Relaxed structures from a DFT study of the aqueous cleavage of the Ge-Ge bond of Ge(GeH3)(OH)2-GeH3 (a cluster model of germanium) by NH2O⁻; 3 further explicit waters

They can include metastable forms and fragments. Learned potentials proposed many of the starting structures.

The reactants' complex (3 Ge, 16 H, 1 N and 6 O atoms, charge -1, singlet), relaxed in B3LYP-D4 in a continuum of water:
26
pbc="F F F"
O -0.844 -1.577 -0.434
Ge -0.789 0.264 -0.283
O 0.831 0.622 0.339
Ge -1.025 1.178 -2.547
Ge -2.566 0.806 1.313
O 2.568 -1.017 -0.688
N 1.78 -2.081 -1.221
O -0.528 -2.418 2.205
O 1.105 -0.199 2.801
O 1.837 2.874 -0.611
H 0.051 -1.859 -0.782
H 1.894 -0.369 -0.284
H 0.019 0.538 -3.489
H -2.429 0.904 -3.128
H -0.797 2.706 -2.549
H -3.757 -0.164 1.159
H -3.081 2.24 1.067
H -2.049 0.722 2.764
H 2.17 -2.946 -0.835
H 1.975 -2.11 -2.227
H -0.696 -2.196 1.259
H 0.04 -1.674 2.507
H 0.629 0.429 3.364
H 0.999 0.164 1.857
H 1.224 3.145 -1.31
H 1.44 2.02 -0.25

The products' complex (3 Ge, 16 H, 1 N and 6 O atoms, charge -1, singlet), relaxed in B3LYP-D4 in a continuum of water:
26
pbc="F F F"
O 2.51 -0.789 0.645
Ge 0.688 -0.711 0.654
O 0.215 0.948 0.864
Ge -0.242 -2.029 -1.18
Ge 0.943 1.747 -2.722
O 0.418 -1.649 2.239
N -0.979 -1.871 2.495
O 2.54 2.179 1.088
O -3.104 -0.91 0.83
O -2.1 1.53 -0.145
H -1.175 1.326 0.228
H 1.655 0.493 -2.192
H -0.963 -3.263 -0.609
H -1.227 -1.181 -1.997
H 0.914 -2.491 -2.088
H 1.519 2.116 -4.103
H -0.562 1.464 -2.868
H 1.156 2.92 -1.752
H 2.853 0.112 0.805
H -1.153 -1.462 3.418
H 2.674 2.379 2.025
H 1.608 1.796 1.034
H -2.793 -0.056 0.452
H -2.34 -1.234 1.37
H -1.075 -2.884 2.618
H -1.983 1.519 -1.107

An intermediate (3 Ge, 16 H, 1 N and 6 O atoms, charge -1, singlet), relaxed in B3LYP-D4 in a continuum of water:
26
pbc="F F F"
O 0.487 -0.009 1.789
Ge -0.191 0.396 0.12
O -1.946 0.767 0.907
Ge 0.327 2.671 -0.614
Ge -1.094 -1.35 -1.333
O 1.673 -0.265 -0.615
N 2.732 -0.121 0.332
O 2.394 0.605 -2.996
O -3.23 -1.423 1.709
O -0.736 -2.3 2.713
H 1.463 -0.102 1.628
H -1.88 1.428 1.613
H 1.8 3.024 -0.305
H -0.569 3.738 0.059
H 0.138 2.802 -2.143
H -2.629 -1.268 -1.491
H -0.751 -2.746 -0.767
H -0.472 -1.256 -2.743
H 3.274 0.71 0.069
H 3.358 -0.92 0.195
H 1.892 1.42 -3.139
H 2.099 0.285 -2.088
H -2.782 -0.581 1.402
H -3.475 -1.882 0.892
H -1.647 -2.119 2.395
H -0.236 -1.504 2.409

An intermediate (3 Ge, 16 H, 1 N and 6 O atoms, charge -1, singlet), relaxed in B3LYP-D4 in a continuum of water:
26
pbc="F F F"
O -0.749 2.618 -0.289
Ge 0.213 1.114 -0.195
O 1.854 1.715 -0.567
Ge -0.1 -0.332 1.75
Ge 3.975 -0.72 0.384
O -0.144 0.202 -1.77
N -1.477 -0.33 -1.828
O 1.546 -1.984 -2.158
O -3.069 2.348 1.131
O -3.396 -0.181 0.195
H -3.182 -0.86 0.853
H 2.552 1.049 -0.304
H -0.569 -1.699 1.234
H 1.255 -0.45 2.46
H -1.152 0.3 2.672
H 3.259 -2.122 0.047
H 5.418 -1.213 -0.107
H 4.221 -1.103 1.919
H -1.586 2.559 0.241
H -1.36 -1.322 -2.057
H 0.999 -1.178 -2.026
H 2.148 -1.99 -1.391
H -3.235 1.406 0.867
H -2.855 2.309 2.075
H -1.901 0.101 -2.656
H -2.665 -0.239 -0.483

A reactant or product on its own (2 Ge, 7 H, 1 N and 3 O atoms, singlet), relaxed in B3LYP-D4 in a continuum of water:
13
pbc="F F F"
N 1.663 -0.454 -1.257
O 1.339 0.836 -0.69
Ge 0.068 0.577 0.601
O 0.945 0.003 2.068
O -0.247 2.264 1.138
Ge -1.769 -0.828 -0.181
H 2.664 -0.577 -1.08
H 1.57 -0.326 -2.269
H 0.936 -0.964 2.14
H -0.812 2.751 0.518
H -1.442 -2.279 0.196
H -1.864 -0.651 -1.702
H -3.05 -0.352 0.517
